Relaxed structures: Pmn21 WTe2(001) on P63/mcm Hf5Si3(10-11)

6 cells of WTe2(001) on 2 of Hf5Si3(10-11), with [210] along [11-2-3]; the film is strained by +2.4% and +1.4% in the plane and −2.3% along its normal. The learned potential PET-MAD placed the film on the substrate, for up to three pairs of terminations. DFT then relaxed up to 6 Å on each side of the interface, with the rest of the substrate held and the rest of the film rigid, and the same atoms of each slab alone.

The interface (60 Hf, 36 Si, 48 Te and 24 W atoms), relaxed in r2SCAN+rVV10:
168
Lattice="-3.9229 8.7142 0 -11.7687 -8.7142 0 0 0 38.4" pbc="T T F"
Hf -8.777 -5.093 6.737
Hf -4.854 3.621 6.737
Hf -7.783 -1.857 7.135
Hf -3.86 6.858 7.135
Si -6.31 -4.177 7.153
Si -2.387 4.537 7.153
Si -8.589 0.679 7.615
Si -0.743 0.679 7.615
Hf -11.746 -5.371 7.703
Hf -13.703 0.719 7.677
Hf -5.857 0.719 7.677
Hf -7.823 3.343 7.703
Si -10.193 -3.138 7.984
Si -6.27 5.577 7.984
Hf -12.757 -2.307 8.645
Hf -4.911 -2.307 8.645
Hf -10.786 2.002 8.617
Hf -2.94 2.002 8.617
Si -9.396 -5.915 9.252
Hf -7.844 -3.591 9.347
Si -5.473 2.799 9.252
Hf -3.921 5.123 9.347
Si -14.861 -0.99 9.649
Hf -9.814 -1.015 9.626
Si -7.015 -0.99 9.649
Hf -1.969 -1.015 9.626
Hf -11.759 -7.058 10.039
Hf -7.836 1.657 10.039
Si -13.299 -4.772 10.063
Si -9.376 3.942 10.063
Hf -10.793 -4.042 10.727
Hf -12.763 0.316 10.735
Hf -4.917 0.316 10.735
Hf -6.87 4.673 10.727
Si -10.231 1.048 11.328
Si -2.385 1.048 11.328
Hf -7.834 -5.344 11.454
Hf -3.912 3.37 11.454
Hf -13.741 -2.734 11.788
Si -8.701 -2.723 11.801
Hf -5.895 -2.734 11.788
Si -4.778 5.991 11.801
Hf -7.846 -0.116 12.15
Hf -3.923 8.598 12.15
Si -10.237 -6.513 12.262
Si -6.314 2.201 12.262
Hf -12.759 -5.782 12.849
Hf -8.836 2.932 12.849
Hf -10.778 -1.398 12.87
Hf -2.932 -1.398 12.87
Si -13.301 -0.667 13.457
Si -5.455 -0.667 13.457
Hf -11.771 1.663 13.588
Hf -3.928 1.672 13.596
Hf -9.807 -4.437 13.932
Si -6.977 -4.44 13.902
Si -3.051 4.279 13.901
Hf -5.873 4.257 13.969
Hf -7.846 -1.825 14.27
Hf -3.943 6.89 14.296
Si -9.372 0.509 14.387
Si -1.529 0.504 14.374
Hf -10.777 -7.477 15
Hf -12.765 -3.1 15.025
Hf -4.873 -3.135 14.96
Hf -6.845 1.233 14.999
Hf -3.919 -0.178 15.646
Si -10.223 -2.416 15.701
Hf -11.789 -0.097 15.683
Si -6.287 6.255 15.768
Si -8.666 -6.222 16.146
Hf -9.796 2.57 16.09
Hf -1.952 2.557 16.081
Si -4.734 2.422 16.211
Hf -7.809 -3.62 16.383
Hf -3.876 5.065 16.381
Si -6.272 -1.284 16.485
Si -14.18 -1.189 16.544
Hf -10.8 -4.878 17.063
Hf -1.036 -0.458 17.113
Hf -8.813 -0.412 17.067
Hf -6.849 3.828 17.147
Si -5.443 -4.014 17.649
Si -13.309 -4.095 17.749
Si -3.213 0.905 17.948
Hf -11.879 -1.755 18.009
Hf -3.914 -1.805 18.144
Si -11.023 0.954 18.077
Si -9.509 -2.798 18.155
Hf -5.947 0.753 18.165
Hf -13.744 0.956 18.168
Si -5.446 5.814 18.377
Hf -8.018 -5.317 18.776
Hf -3.88 3.427 18.762
Hf -6.917 -2.129 18.994
Hf -2.939 6.482 19.092
Te -0.122 0.136 20.339
Te -6.692 2.854 20.274
Te -9.175 -3.169 20.793
Te -12.376 -1.629 20.819
Te -3.421 1.431 20.884
Te -9.969 4.112 20.852
Te -3.135 -2.191 21.106
Te -12.108 -5.125 21.31
Te -9.471 0.593 21.314
Te -6.354 -0.71 21.384
Te -12.822 2.012 21.353
Te -3.724 4.903 21.365
W -14.629 -1.331 22.472
W -1.823 -0.012 22.514
W -5.532 1.687 22.574
W -8.36 2.84 22.624
W -6.117 4.35 22.639
W -10.942 -2.959 22.748
W -11.254 -7.329 22.763
W -7.944 -4.324 22.831
W -5.445 -2.875 22.819
W -11.631 -0.129 22.846
W -8.526 -1.543 22.922
W -2.476 2.83 22.89
Te -4.231 -0.481 24.005
Te -13.365 -3.411 24.067
Te -4.965 6.603 24.085
Te -10.68 2.246 24.17
Te -10.162 -5.102 24.328
Te -7.507 0.809 24.267
Te -13.703 0.05 24.612
Te -4.585 3.135 24.619
Te -7.865 4.542 24.679
Te -1.27 1.435 24.8
Te -7.152 -2.779 24.893
Te -10.39 -1.373 24.884
Te -8.298 -5.299 27.699
Te -11.567 -3.846 27.699
Te -2.413 -0.942 27.699
Te -5.682 0.511 27.699
Te -8.951 1.963 27.699
Te -3.067 6.32 27.699
Te -11.255 -7.508 28.333
Te -5.371 -3.151 28.333
Te -8.64 -1.699 28.333
Te -11.909 -0.246 28.333
Te -2.756 2.659 28.333
Te -6.025 4.111 28.333
W -9.685 -4.016 29.645
W -12.954 -2.564 29.645
W -3.801 0.341 29.645
W -7.07 1.793 29.645
W -10.339 3.245 29.645
W -4.455 7.603 29.645
W -12.251 -5.344 29.85
W -6.366 -0.987 29.85
W -9.635 0.465 29.85
W -12.905 1.918 29.85
W -3.751 4.822 29.85
W -7.02 6.275 29.85
Te -7.409 -3.299 31.189
Te -10.678 -1.846 31.189
Te -13.947 -0.394 31.189
Te -1.525 1.058 31.189
Te -4.794 2.511 31.189
Te -8.063 3.963 31.189
Te -10.368 -5.504 31.797
Te -13.637 -4.052 31.797
Te -4.484 -1.147 31.797
Te -7.753 0.305 31.797
Te -11.022 1.758 31.797
Te -5.138 6.115 31.797

The strained slab of Pmn21 WTe2(001) alone (48 Te and 24 W atoms), relaxed in r2SCAN+rVV10:
72
Lattice="-3.9229 8.7142 0 -11.7687 -8.7142 0 0 0 25.6" pbc="T T F"
Te -11.789 -8.635 7.312
Te -5.906 -4.278 7.315
Te -9.174 -2.825 7.312
Te -12.444 -1.373 7.315
Te -3.291 1.531 7.315
Te -6.559 2.984 7.312
Te -8.83 -6.414 7.916
Te -12.096 -4.961 7.913
Te -2.942 -2.057 7.913
Te -6.214 -0.605 7.916
Te -9.48 0.848 7.913
Te -3.599 5.205 7.916
W -7.79 -4.107 9.261
W -11.053 -2.658 9.26
W -14.328 -1.202 9.26
W -1.9 0.246 9.26
W -5.175 1.702 9.261
W -8.438 3.151 9.26
W -11.114 -7.125 9.462
W -5.224 -2.771 9.463
W -8.498 -1.316 9.462
W -11.762 0.133 9.463
W -2.608 3.038 9.463
W -5.882 4.493 9.462
Te -10.069 -4.819 10.775
Te -13.333 -3.367 10.774
Te -4.18 -0.462 10.774
Te -7.453 0.991 10.775
Te -10.718 2.442 10.774
Te -4.838 6.8 10.775
Te -7.106 -2.598 11.409
Te -10.376 -1.145 11.411
Te -13.644 0.307 11.409
Te -1.223 1.759 11.411
Te -4.491 3.212 11.409
Te -7.761 4.664 11.411
Te -8.306 -5.268 14.253
Te -11.575 -3.815 14.253
Te -2.422 -0.911 14.253
Te -5.691 0.542 14.253
Te -8.96 1.994 14.253
Te -3.076 6.351 14.253
Te -11.264 -7.477 14.888
Te -5.38 -3.12 14.888
Te -8.649 -1.667 14.888
Te -11.918 -0.215 14.888
Te -2.765 2.69 14.888
Te -6.034 4.142 14.888
W -9.694 -3.985 16.2
W -12.963 -2.533 16.2
W -3.81 0.372 16.2
W -7.079 1.824 16.2
W -10.348 3.277 16.2
W -4.463 7.634 16.2
W -12.259 -5.313 16.404
W -6.375 -0.956 16.404
W -9.644 0.496 16.404
W -12.913 1.949 16.404
W -3.76 4.854 16.404
W -7.029 6.306 16.404
Te -7.418 -3.267 17.744
Te -10.687 -1.815 17.744
Te -13.956 -0.363 17.744
Te -1.534 1.09 17.744
Te -4.803 2.542 17.744
Te -8.072 3.994 17.744
Te -10.377 -5.473 18.352
Te -13.646 -4.021 18.352
Te -4.492 -1.116 18.352
Te -7.762 0.336 18.352
Te -11.031 1.789 18.352
Te -5.146 6.146 18.352

The interface (60 Hf, 36 Si, 48 Te and 24 W atoms), relaxed in r2SCAN+rVV10:
168
Lattice="-3.9229 8.7142 0 -11.7687 -8.7142 0 0 0 38.4" pbc="T T F"
Si -8.719 0.913 6.728
Si -0.873 0.913 6.728
Hf -11.89 -5.22 7.019
Hf -13.945 0.545 7.019
Hf -6.099 0.545 7.019
Hf -7.967 3.494 7.019
Si -10.235 -3.147 7.312
Si -6.312 5.567 7.312
Hf -10.803 1.964 7.939
Hf -2.957 1.964 7.939
Hf -12.569 -2.261 8.139
Hf -4.723 -2.261 8.139
Hf -7.724 -3.551 8.215
Hf -3.801 5.163 8.215
Si -9.416 -5.854 8.253
Si -5.493 2.86 8.253
Hf -9.711 -0.956 8.734
Hf -1.866 -0.956 8.734
Si -14.832 -1.067 8.98
Si -6.986 -1.067 8.98
Hf -11.755 -7.037 9.222
Si -13.319 -4.733 9.239
Hf -7.832 1.678 9.222
Si -9.396 3.981 9.239
Hf -12.77 0.349 9.924
Hf -4.924 0.349 9.924
Hf -10.798 -4.056 9.965
Hf -6.875 4.658 9.965
Hf -7.852 -5.316 10.545
Si -10.233 1.035 10.511
Si -2.387 1.035 10.511
Hf -3.929 3.398 10.545
Si -8.663 -2.691 10.868
Si -4.74 6.023 10.868
Hf -13.738 -2.754 11.004
Hf -5.892 -2.754 11.004
Si -10.227 -6.49 11.439
Hf -7.857 -0.081 11.359
Si -6.304 2.224 11.439
Hf -3.934 8.633 11.359
Hf -12.759 -5.782 12.009
Hf -10.778 -1.398 12.031
Hf -2.932 -1.398 12.031
Hf -8.836 2.932 12.009
Si -13.301 -0.667 12.618
Si -5.455 -0.667 12.618
Hf -11.769 1.65 12.729
Hf -3.923 1.65 12.729
Hf -9.787 -4.444 13.084
Si -6.987 -4.444 13.084
Hf -5.865 4.27 13.084
Si -3.064 4.27 13.084
Hf -7.846 -1.824 13.438
Hf -3.923 6.89 13.438
Si -9.384 0.484 13.569
Si -1.535 0.497 13.566
Hf -4.905 -3.118 14.142
Hf -6.846 1.226 14.13
Hf -10.779 -7.484 14.156
Hf -12.751 -3.136 14.189
Si -10.229 -2.393 14.832
Hf -3.942 -0.106 14.841
Si -6.319 6.334 14.769
Hf -11.791 -0.111 14.862
Si -8.68 -6.179 15.248
Si -4.737 2.536 15.235
Hf -9.83 2.569 15.178
Hf -1.983 2.591 15.188
Hf -7.828 -3.566 15.57
Hf -3.93 5.137 15.643
Si -14.157 -1.298 15.718
Si -6.316 -1.252 15.666
Hf -6.944 3.893 16.057
Hf -0.984 -0.488 16.23
Hf -10.775 -4.8 16.253
Hf -8.826 -0.454 16.281
Si -13.305 -4.093 16.949
Si -9.388 4.623 16.891
Hf -3.956 -1.752 17.107
Hf -11.798 -1.725 17.158
Hf -13.709 0.848 17.25
Hf -5.847 0.846 17.215
Si -3.07 0.902 17.215
Si -10.95 0.908 17.261
Si -9.383 -2.873 17.677
Hf -7.765 -5.292 17.83
Si -5.592 5.628 17.761
Hf -3.734 3.405 18.113
Hf -12.58 -6.697 18.226
Hf -6.811 -2.017 18.309
Hf -8.738 2.027 18.276
Hf -3.096 6.578 18.329
Si -6.246 3.068 18.455
Si -10.158 -5.855 18.841
Hf -11.812 -3.791 19.19
Hf -7.962 4.945 19.17
Te -12.802 -1.21 20.14
Te -6.647 -4.419 20.393
Te -3.889 1.496 20.457
Te -0.654 0.011 20.567
Te -9.664 -2.967 20.833
Te -7.289 2.648 20.889
Te -4.079 5.036 21.019
Te -6.791 -0.762 21.116
Te -10.047 0.798 21.177
Te -12.751 -5.23 21.332
Te -3.548 -2.12 21.344
Te -9.389 -6.467 21.394
W -14.654 -1.409 22.34
W -11.867 -2.719 22.461
W -2.661 0.249 22.504
W -12.299 -0.012 22.63
W -5.56 1.486 22.572
W -9.3 3.17 22.598
W -6.3 4.397 22.649
W -11.59 -7.344 22.746
W -8.183 -4.295 22.66
W -5.901 -2.808 22.706
W -3.297 2.936 22.722
W -9.083 -1.319 22.756
Te -5.253 6.809 23.839
Te -10.631 -4.817 24.005
Te -7.996 1.031 23.995
Te -13.949 -3.464 24.05
Te -4.741 -0.558 24.174
Te -11.316 2.28 24.194
Te -10.996 -1.316 24.627
Te -14.179 0.034 24.617
Te -1.785 1.657 24.627
Te -8.269 4.647 24.584
Te -7.684 -2.631 24.72
Te -5.1 3.115 24.703
Te -9.13 -5.926 27.616
Te -12.399 -4.473 27.616
Te -3.246 -1.569 27.616
Te -6.515 -0.116 27.616
Te -9.784 1.336 27.616
Te -3.9 5.693 27.616
Te -6.204 -3.778 28.25
Te -9.473 -2.325 28.25
Te -12.742 -0.873 28.25
Te -0.319 0.579 28.25
Te -3.588 2.032 28.25
Te -6.857 3.484 28.25
W -10.518 -4.643 29.562
W -13.787 -3.191 29.562
W -4.633 -0.286 29.562
W -7.902 1.166 29.562
W -11.172 2.619 29.562
W -5.287 6.976 29.562
W -7.199 -1.614 29.766
W -10.468 -0.161 29.766
W -13.737 1.291 29.766
W -1.315 2.743 29.766
W -4.584 4.196 29.766
W -7.853 5.648 29.766
Te -8.242 -3.925 31.106
Te -11.511 -2.473 31.106
Te -14.78 -1.021 31.106
Te -2.357 0.432 31.106
Te -5.626 1.884 31.106
Te -8.896 3.336 31.106
Te -11.201 -6.131 31.714
Te -5.316 -1.774 31.714
Te -8.585 -0.322 31.714
Te -11.855 1.131 31.714
Te -2.701 4.036 31.714
Te -5.97 5.488 31.714

The interface (60 Hf, 36 Si, 48 Te and 24 W atoms), relaxed in r2SCAN+rVV10:
168
Lattice="-3.9229 8.7142 0 -11.7687 -8.7142 0 0 0 38.4" pbc="T T F"
Hf -11.585 -3.319 6.612
Hf -7.662 5.395 6.612
Si -13.338 -1.383 6.889
Si -5.493 -1.383 6.889
Hf -8.86 -5.023 7.521
Hf -4.937 3.691 7.521
Hf -10.954 -0.578 7.673
Hf -3.108 -0.578 7.673
Si -6.265 -4.1 7.82
Hf -7.963 -1.874 7.777
Si -2.342 4.614 7.82
Hf -4.04 6.84 7.777
Hf -13.762 0.699 8.448
Hf -5.916 0.699 8.448
Si -8.685 0.642 8.455
Si -0.839 0.642 8.455
Hf -11.772 -5.379 8.606
Hf -7.849 3.335 8.606
Si -10.228 -3.049 8.857
Si -6.305 5.665 8.857
Hf -12.742 -2.348 9.53
Hf -4.897 -2.348 9.53
Hf -10.795 2.039 9.467
Hf -2.949 2.039 9.467
Si -9.395 -5.935 10.064
Hf -7.833 -3.619 10.1
Si -5.472 2.779 10.064
Hf -3.91 5.095 10.1
Si -14.885 -0.992 10.434
Si -7.039 -0.992 10.434
Hf -9.797 -1.042 10.566
Hf -1.951 -1.042 10.566
Hf -11.768 -7.066 10.871
Si -13.302 -4.788 10.95
Hf -7.845 1.648 10.871
Si -9.379 3.927 10.95
Hf -12.77 0.321 11.544
Hf -4.924 0.321 11.544
Hf -10.785 -4.063 11.566
Hf -6.862 4.651 11.566
Si -10.237 1.041 12.16
Si -2.391 1.041 12.16
Hf -7.846 -5.356 12.271
Hf -3.923 3.358 12.271
Hf -13.75 -2.736 12.626
Si -8.705 -2.736 12.626
Hf -5.904 -2.736 12.626
Si -4.782 5.978 12.626
Hf -7.846 -0.116 12.98
Hf -3.923 8.598 12.98
Si -10.237 -6.513 13.092
Si -6.314 2.201 13.092
Hf -12.754 -5.776 13.709
Hf -10.777 -1.4 13.688
Hf -2.934 -1.407 13.714
Hf -8.833 2.955 13.7
Si -13.312 -0.654 14.233
Si -5.468 -0.67 14.279
Hf -11.779 1.645 14.382
Hf -3.925 1.628 14.389
Hf -9.791 -4.435 14.729
Hf -5.879 4.269 14.727
Si -7.021 -4.445 14.819
Si -3.101 4.25 14.832
Hf -7.857 -1.854 15.176
Si -9.388 0.492 15.178
Si -1.524 0.475 15.219
Hf -3.89 6.867 15.191
Hf -12.709 -3.076 15.656
Hf -10.771 -7.498 15.822
Hf -4.916 -3.083 15.786
Hf -6.856 1.211 15.805
Si -10.2 -2.425 16.493
Hf -11.848 -0.137 16.469
Hf -3.936 -0.101 16.531
Si -6.292 6.296 16.452
Si -8.687 -6.131 16.843
Hf -9.851 2.58 16.803
Si -4.768 2.584 16.837
Hf -2.004 2.541 16.872
Si -6.322 -1.265 17.368
Si -14.101 -1.42 17.49
Hf -7.005 3.831 17.649
Hf -4.089 5.107 17.58
Hf -10.938 -4.899 17.657
Hf -7.928 -3.591 17.663
Hf -0.925 -0.397 17.824
Hf -8.799 -0.309 17.809
Si -13.278 -3.944 18.183
Si -9.361 4.56 18.448
Hf -3.922 -1.97 18.648
Hf -11.642 -1.941 18.737
Si -10.938 0.85 18.662
Si -3.015 0.817 18.942
Hf -13.692 0.924 18.857
Hf -5.739 0.92 18.86
Te -5.687 6.037 20.436
Te -11.034 -5.508 20.529
Te -8.386 0.215 20.693
Te -2.654 4.457 20.846
Te -5.279 -1.29 21.022
Te -11.657 1.558 21.035
Te -8.101 -3.391 21.203
Te -14.703 -0.462 21.235
Te -5.577 2.433 21.375
Te -11.345 -1.988 21.542
Te -2.289 0.946 21.513
Te -8.721 3.839 21.465
W -12.786 -5.508 22.599
W -9.903 -6.841 22.654
W -3.56 -2.631 22.678
W -4.674 4.793 22.67
W -10.21 -4.193 22.81
W -13.847 -2.564 22.817
W -7.277 -1.031 22.775
W -10.129 0.237 22.805
W -5.141 7.475 22.833
W -11.053 3.255 22.915
W -4.62 0.331 22.985
W -7.771 1.683 22.959
Te -6.007 -3.141 24.14
Te -12.641 -0.236 24.12
Te -3.428 2.712 24.139
Te -12 -7.595 24.241
Te -6.742 4.012 24.333
Te -9.328 -1.882 24.378
Te -12.265 -3.877 24.646
Te -9.026 -5.449 24.842
Te -3.112 -1.016 24.795
Te -3.813 6.227 24.834
Te -6.444 0.427 24.948
Te -9.686 1.913 24.87
Te -7.531 -2.074 27.758
Te -10.8 -0.622 27.758
Te -14.069 0.831 27.758
Te -1.646 2.283 27.758
Te -4.915 3.735 27.758
Te -8.184 5.188 27.758
Te -10.488 -4.283 28.392
Te -13.757 -2.831 28.392
Te -4.604 0.074 28.392
Te -7.873 1.526 28.392
Te -11.142 2.979 28.392
Te -5.258 7.336 28.392
W -11.533 -6.601 29.704
W -5.649 -2.244 29.704
W -8.918 -0.791 29.704
W -12.187 0.661 29.704
W -3.034 3.566 29.704
W -6.303 5.018 29.704
W -8.214 -3.572 29.909
W -11.483 -2.119 29.909
W -14.753 -0.667 29.909
W -2.33 0.786 29.909
W -5.599 2.238 29.909
W -8.868 3.69 29.909
Te -9.257 -5.883 31.248
Te -12.526 -4.431 31.248
Te -3.373 -1.526 31.248
Te -6.642 -0.074 31.248
Te -9.911 1.379 31.248
Te -4.027 5.736 31.248
Te -6.332 -3.732 31.856
Te -9.601 -2.279 31.856
Te -12.87 -0.827 31.856
Te -0.448 0.625 31.856
Te -3.717 2.078 31.856
Te -6.986 3.53 31.856
